Relaxed structures: Pm-3m KMgF3(110) on Amm2 BaTiO3(010)

1 cell of KMgF3(110) on 1 of BaTiO3(010), with [001] along [100]; the film is strained by +1.7% and +0.5% in the plane and −0.6% along its normal. The learned potential PET-MAD placed the film on the substrate, for up to three pairs of terminations. DFT then relaxed up to 6 Å on each side of the interface, with the rest of the substrate held and the rest of the film rigid, and the same atoms of each slab alone.

The interface (7 Ba, 21 F, 7 K, 7 Mg, 21 O and 7 Ti atoms), relaxed in r2SCAN+rVV10:
70
Lattice="3.9716 0 0 0 5.6833 0 0 0 53.76" pbc="T T F"
O 1.984 1.417 7.413
Ba 0.003 0.006 8.472
O 3.967 3.015 8.57
Ti 1.995 2.628 8.655
O 1.982 4.432 9.956
O 1.986 1.513 10.075
O 3.968 0.065 11.405
Ti 1.992 5.599 11.402
Ba 0.003 2.854 11.455
O 1.986 4.354 12.819
O 1.986 1.513 12.865
Ba 0 0.007 14.259
Ti 1.986 2.783 14.259
O 0 2.919 14.259
O 1.986 1.513 15.653
O 1.986 4.354 15.7
O 0 0.078 17.093
Ba 0 2.849 17.093
Ti 1.986 5.625 17.093
O 1.986 1.513 18.534
O 1.986 4.354 18.487
Ba 0 0.007 19.928
Ti 1.986 2.783 19.928
O 0 2.919 19.928
O 1.99 1.528 21.318
O 1.99 4.36 21.376
O 0.024 0.086 22.771
Ba 3.962 2.853 22.763
Ti 1.948 5.611 22.766
O 1.994 1.512 24.201
O 1.997 4.39 24.168
Ba 3.963 0.003 25.605
Ti 1.949 2.712 25.6
O 0.026 2.954 25.589
O 1.994 1.519 26.948
F 1.995 4.364 27.039
K 0.001 2.936 28.449
F 0.005 0.074 28.453
Mg 1.991 0.158 28.463
F 1.99 4.398 29.843
F 1.99 1.549 29.866
K 0.005 0.133 31.25
F 0.005 2.981 31.248
Mg 1.991 2.985 31.243
F 1.991 1.566 32.642
F 1.991 4.408 32.636
F 0.005 0.143 34.033
Mg 1.991 0.143 34.033
K 0.005 2.985 34.033
F 1.991 1.564 35.421
F 1.991 4.406 35.421
K 0.005 0.143 36.809
F 0.005 2.985 36.809
Mg 1.991 2.985 36.809
F 1.991 1.564 38.197
F 1.991 4.406 38.197
F 0.005 0.143 39.585
Mg 1.991 0.143 39.585
K 0.005 2.985 39.585
F 1.991 1.564 40.973
F 1.991 4.406 40.973
K 0.005 0.183 42.35
F 0.005 2.971 42.377
Mg 1.992 2.995 42.38
F 1.99 4.506 43.633
F 1.989 1.688 43.909
Mg 1.991 0.086 45.078
F 0.005 0.365 45.183
K 0.003 3.135 45.331
F 1.988 4.396 46.347

The strained slab of Pm-3m KMgF3(110) alone (21 F, 7 K and 7 Mg atoms), relaxed in r2SCAN+rVV10:
35
Lattice="3.9716 0 0 0 5.6833 0 0 0 33.6" pbc="T T F"
F 1.99 4.383 7.29
K 0.005 3.15 8.274
F 0.005 0.367 8.44
Mg 1.991 0.093 8.531
F 1.991 1.709 9.681
F 1.99 4.538 10.001
F 0.005 2.981 11.229
Mg 1.991 2.997 11.224
K 0.005 0.18 11.264
F 1.991 1.532 12.585
F 1.991 4.369 12.679
F 0.006 0.143 14.028
Mg 1.992 0.143 14.028
K 0.006 2.985 14.028
F 1.992 1.564 15.416
F 1.992 4.406 15.416
K 0.006 0.143 16.804
F 0.006 2.985 16.804
Mg 1.992 2.985 16.804
F 1.992 1.564 18.192
F 1.992 4.406 18.192
F 0.006 0.143 19.58
Mg 1.992 0.143 19.58
K 0.006 2.985 19.58
F 1.992 1.564 20.968
F 1.992 4.406 20.968
K 0.006 0.183 22.345
F 0.006 2.971 22.372
Mg 1.993 2.995 22.375
F 1.991 4.506 23.628
F 1.99 1.688 23.904
Mg 1.992 0.086 25.073
F 0.006 0.365 25.178
K 0.004 3.136 25.326
F 1.989 4.396 26.341
